Relaxed crystal structures

TmIr2 (Fd-3m), relaxed in PBE:
{"group": "Fd-3m", "origin": 2, "cell": {"a": 7.529}, "sites": [["Tm", "8a", 0.125, 0.125, 0.125], ["Ir", "16d", 0.5, 0.5, 0.5]]}

TmIrPt (Imma), relaxed in PBE:
{"group": "Imma", "cell": {"a": 5.336, "b": 5.361, "c": 7.616}, "sites": [["Tm", "4e", 0, 0.25, 0.6267], ["Ir", "4a", 0, 0, 0], ["Pt", "4c", 0.25, 0.25, 0.25]]}

TmRh3B (Pm-3m), relaxed in PBE:
{"group": "Pm-3m", "cell": {"a": 4.175}, "sites": [["Tm", "1a", 0, 0, 0], ["B", "1b", 0.5, 0.5, 0.5], ["Rh", "3c", 0, 0.5, 0.5]]}

TmIr3B (Pm-3m), relaxed in PBE:
{"group": "Pm-3m", "cell": {"a": 4.199}, "sites": [["Tm", "1a", 0, 0, 0], ["B", "1b", 0.5, 0.5, 0.5], ["Ir", "3c", 0, 0.5, 0.5]]}

TmIr2PtB (P4/mmm), relaxed in PBE:
{"group": "P4/mmm", "cell": {"a": 4.212, "c": 4.266}, "sites": [["Tm", "1a", 0, 0, 0], ["B", "1d", 0.5, 0.5, 0.5], ["Ir", "2e", 0, 0.5, 0.5], ["Pt", "1c", 0.5, 0.5, 0]]}

TmIr2B (P6222), relaxed in PBE:
{"group": "P6_222", "cell": {"a": 5.368, "c": 7.49}, "sites": [["Tm", "3c", 0.5, 0, 0], ["Ir", "6i", 0.1429, 0.2858, 0], ["B", "3d", 0.5, 0, 0.5]]}

TmIrPtB (P3212), relaxed in PBE:
{"group": "P3_212", "cell": {"a": 5.346, "c": 7.663}, "sites": [["Tm", "3a", 0.4976, 0.5024, "2/3"], ["Ir", "3a", 0.1439, 0.8561, "2/3"], ["Pt", "3a", 0.8489, 0.1511, "2/3"], ["B", "3b", 0.477, 0.523, "1/6"]]}

Tm2Ir5B2 (R-3m), relaxed in PBE:
{"group": "R-3m", "cell": {"a": 5.426, "c": 31.675}, "sites": [["Tm", "6c", 0, 0, 0.0497], ["Tm", "6c", 0, 0, 0.1517], ["Ir", "3b", 0, 0, 0.5], ["Ir", "9e", 0.5, 0, 0], ["Ir", "18h", 0.4983, 0.5017, 0.0968], ["B", "6c", 0, 0, 0.2839], ["B", "6c", 0, 0, 0.3828]]}

TmIr2B2 (Fddd), relaxed in PBE:
{"group": "Fddd", "origin": 2, "cell": {"a": 5.632, "b": 9.278, "c": 11.117}, "sites": [["Tm", "8a", 0.125, 0.125, 0.125], ["Ir", "16g", 0.125, 0.125, 0.4995], ["B", "16f", 0.125, 0.4446, 0.125]]}

TmCoIrB2 (Fdd2), relaxed in PBE:
{"group": "Fdd2", "cell": {"a": 5.752, "b": 8.865, "c": 10.306}, "sites": [["Tm", "8a", 0, 0, 0], ["Ir", "8a", 0, 0, 0.37], ["Co", "8a", 0, 0, 0.6238], ["B", "16b", 0.0204, 0.3152, 0.0004]]}

Tm2OsIr3B4 (C2), relaxed in PBE:
{"group": "C2", "cell": {"a": 6.178, "b": 10.386, "c": 5.475, "beta": 123.96}, "sites": [["Tm", "2a", 0, 0, 0], ["Tm", "2b", 0, 0.7477, 0.5], ["Os", "2a", 0, 0.3621, 0], ["Ir", "2a", 0, 0.6275, 0], ["Ir", "2b", 0, 0.1173, 0.5], ["Ir", "2b", 0, 0.3822, 0.5], ["B", "4c", 0.305, -0.0091, 0.634], ["B", "4c", 0.3031, 0.7515, 0.1241]]}

Tm2Ir3PtB4 (C2), relaxed in PBE:
{"group": "C2", "cell": {"a": 5.614, "b": 11.216, "c": 5.443, "beta": 121.5}, "sites": [["Tm", "2a", 0, 0, 0], ["Tm", "2b", 0, 0.7434, 0.5], ["Pt", "2a", 0, 0.3697, 0], ["Ir", "2a", 0, 0.6188, 0], ["Ir", "2b", 0, 0.1192, 0.5], ["Ir", "2b", 0, 0.3691, 0.5], ["B", "4c", 0.3327, 0.0037, 0.627], ["B", "4c", 0.3263, 0.7401, 0.1438]]}
